Relaxed surfaces of ZrTiRh6 (P63/mmc)

Miller indices refer to the conventional cell with roughly a = 5.5 Å, c = 9.0 Å. A slab's termination, or an adsorbate's site, needn't be the most stable one. Unless it was free, the lattice is the bulk crystal's, which may come from another functional.

A (0001) slab (12 Rh, 2 Ti and 2 Zr atoms), relaxed in RPBE with the first 8 atoms held:
16
Lattice="5.5783 0 0 -2.7892 4.831 0 0 0 21.7666" pbc="T T F"
Rh 2.789 0.014 6.282
Rh 1.406 2.409 6.282
Rh 4.172 2.409 6.282
Ti 0 0 6.523
Rh 1.4 0.808 8.506
Rh 4.178 0.808 8.506
Zr 0 3.221 8.506
Rh 2.789 3.214 8.506
Ti 0 0 10.796
Rh 2.789 0.009 10.777
Rh 1.402 2.411 10.777
Rh 4.176 2.411 10.777
Rh 0 1.569 12.943
Rh -1.43 4.046 12.943
Rh 1.43 4.046 12.943
Zr 2.789 1.61 13.007

A (0001) slab (12 Rh, 2 Ti and 2 Zr atoms), relaxed in RPBE with the first 8 atoms held:
16
Lattice="5.5783 0 0 -2.7892 4.831 0 0 0 21.7666" pbc="T T F"
Rh 0 1.569 6.336
Zr 2.789 1.61 6.281
Rh -1.43 4.047 6.336
Rh 1.43 4.047 6.336
Ti 0 0 8.506
Rh 2.789 0 8.506
Rh -1.395 2.415 8.506
Rh 1.395 2.415 8.506
Rh 1.426 0.824 10.748
Rh 4.152 0.824 10.748
Rh 2.789 3.184 10.748
Zr 0 3.221 10.86
Ti 0 0 12.715
Rh 2.789 0.021 13.01
Rh 1.413 2.405 13.01
Rh 4.166 2.405 13.01

A (0001) slab with CO added as an adsorbate (1 C, 1 O, 12 Rh, 2 Ti and 2 Zr atoms), relaxed in RPBE with the first 8 atoms held:
18
Lattice="5.5783 0 0 -2.7892 4.831 0 0 0 21.7666" pbc="T T F"
Rh 0 1.569 6.336
Zr 2.789 1.61 6.281
Rh -1.43 4.047 6.336
Rh 1.43 4.047 6.336
Ti 0 0 8.506
Rh 2.789 0 8.506
Rh -1.395 2.415 8.506
Rh 1.395 2.415 8.506
Rh 1.432 0.822 10.743
Rh 4.156 0.822 10.742
Rh 2.794 3.18 10.743
Zr 0.004 3.219 10.871
Ti -2.784 4.828 12.718
Rh 2.795 0.009 13.058
Rh 1.411 2.406 13.059
Rh 4.18 2.407 13.059
C 0.007 3.219 14.405
O 0.008 3.221 15.601

A (0001) slab with CO added as an adsorbate (1 C, 1 O, 12 Rh, 2 Ti and 2 Zr atoms), relaxed in RPBE with the first 8 atoms held:
18
Lattice="5.5783 0 0 -2.7892 4.831 0 0 0 21.7666" pbc="T T F"
Rh 2.789 0.014 6.282
Rh 1.406 2.409 6.282
Rh 4.172 2.409 6.282
Ti 0 0 6.523
Rh 1.4 0.808 8.506
Rh 4.178 0.808 8.506
Zr 0 3.221 8.506
Rh 2.789 3.214 8.506
Rh 2.789 0.01 10.767
Ti 5.578 0 10.808
Rh 1.403 2.41 10.767
Rh 4.174 2.41 10.767
Rh -0.001 1.595 13
Zr 2.788 1.61 12.975
Rh -1.408 4.033 13
Rh 1.406 4.033 13
C 5.577 0 14.361
O 5.576 0 15.562

A (0001) slab with CO added as an adsorbate (1 C, 1 O, 12 Rh, 2 Ti and 2 Zr atoms), relaxed in RPBE with the first 8 atoms held:
18
Lattice="5.5783 0 0 -2.7892 4.831 0 0 0 21.7666" pbc="T T F"
Rh 2.789 0.014 6.282
Rh 1.406 2.409 6.282
Rh 4.172 2.409 6.282
Ti 0 0 6.523
Rh 1.4 0.808 8.506
Rh 4.178 0.808 8.506
Zr 0 3.221 8.506
Rh 2.789 3.214 8.506
Rh 1.384 2.392 10.792
Rh 4.191 2.392 10.791
Rh -0.001 4.829 10.772
Ti 2.788 4.803 10.776
Rh -1.444 4.086 12.928
Rh 1.441 4.086 12.928
Zr 2.787 1.651 12.984
Rh -0.002 1.68 13.147
C -0.01 1.445 14.987
O -0.016 1.334 16.149
